Relaxed point defects in AlMg3P3 (P21/c)

Each is one defect in a periodic cell, named by the atoms that it adds and removes. Nearby atoms may have rearranged, and its site needn't be the most stable one. Unless it was free, the lattice is the bulk crystal's, which may come from another functional.

One P vacancy (Al8Mg24P23, charge +3), relaxed in r2SCAN:
55
Lattice="1.5869 8.2327 -6.8823 -1.5869 8.2327 6.8823 9.0689 0 6.8544" pbc="T T T"
P 2.445 9.379 -3.768
Mg 4.614 9.345 -2.659
Al 1.539 11.265 -2.694
Mg 1.718 7.279 -2.595
P 5.654 7.217 -1.738
P 1.659 2.95 -0.329
Mg 6.662 9.23 -0.321
P 1.71 11.205 -0.344
Mg 4.005 3.502 -0.062
P 1.595 7.296 -0.104
P 9.115 9.152 0.082
Mg 4.058 7.273 0.345
Mg 4.129 11.263 0.325
Al 0.81 9.331 0.734
Al 0.783 1.083 0.777
Mg 0.963 5.068 0.872
Mg 0.945 13.275 0.87
P 4.83 5.144 1.676
P 5.019 9.26 1.71
P 4.873 13.377 1.696
Mg 8.83 9.172 2.563
Al 9.092 5.207 2.656
Mg 5.806 11.328 3.039
Mg 5.732 7.187 3.07
P 0.852 9.388 3.088
Mg 5.918 3.659 3.388
P 0.774 5.055 3.364
P 0.772 13.276 3.363
Mg 5.843 14.927 3.442
P 8.283 3.163 3.488
P 8.263 11.429 3.516
Mg 3.22 5.104 3.735
Mg 3.264 9.322 3.656
Mg 3.224 13.365 3.717
P 8.144 7.058 3.752
Al -0.03 11.255 4.196
Mg 0.18 7.304 4.294
P 4.061 7.212 5.115
P 4.221 11.348 5.13
P 4.231 3.12 5.175
Mg 8.106 3.151 6.003
Mg 5.284 9.227 6.001
Mg 8.115 11.402 6.005
Al 8.312 7.119 6.105
Al 8.306 15.361 6.101
Mg 5.014 5.215 6.604
Mg 4.993 13.439 6.612
P -0.013 7.295 6.8
Mg 2.34 6.727 6.873
P 7.509 9.153 6.953
P 7.418 5.25 7.191
P 7.404 13.491 7.186
Mg 7.324 9.177 9.42
Al 7.511 5.206 9.541
P 6.624 7.107 10.62

One P vacancy (Al8Mg24P23, charge -3), relaxed in r2SCAN:
55
Lattice="1.5869 8.2327 -6.8823 -1.5869 8.2327 6.8823 9.0689 0 6.8544" pbc="T T T"
P 2.507 9.38 -3.785
Al 1.575 11.233 -2.686
Mg 1.854 7.296 -2.567
P 5.672 7.238 -1.874
Mg 6.566 9.234 -0.522
P 1.655 2.985 -0.347
P 1.688 11.166 -0.331
P 1.604 7.307 -0.078
P 9.066 9.142 0.061
Mg 4.192 11.209 0.206
Mg 4.144 7.309 0.284
Mg 4.09 3.09 0.442
Al 0.801 1.09 0.745
Al 0.706 9.32 0.799
Mg 0.996 5.071 0.863
Mg 1.029 13.272 0.861
P 4.87 5.318 1.687
P 5.056 9.259 1.709
P 4.832 13.198 1.667
Mg 8.922 9.174 2.549
Al 9.12 5.22 2.703
Mg 5.814 3.095 2.839
Mg 3.587 1.046 2.867
P 0.951 9.391 3.134
Mg 5.749 11.315 3.11
Mg 5.711 7.214 3.179
P 0.813 5.036 3.358
P 0.822 13.27 3.35
P 8.289 11.413 3.513
P 8.301 3.233 3.567
Mg 3.35 5.145 3.796
P 8.198 7.102 3.763
Mg 3.346 13.309 3.803
Mg 3.384 9.322 3.851
Al -0.042 11.237 4.178
Mg 0.144 7.317 4.273
P 4.296 3.108 5.07
P 4.042 7.239 5.227
P 4.229 11.325 5.264
Mg 8.052 3.183 6.024
Mg 8.057 11.381 6.006
Al 8.319 7.18 6.119
Al 8.309 15.324 6.132
Mg 4.923 13.48 6.535
Mg 4.923 5.201 6.561
P -0.028 7.281 6.772
P 7.477 9.174 6.963
P 7.394 5.3 7.218
P 7.382 13.476 7.233
Mg 4.634 9.195 7.326
Mg 2.446 7.199 7.38
Mg 6.78 9.18 9.382
Al 7.538 5.203 9.57
Mg 4.199 7.173 9.75
P 6.6 7.02 10.684
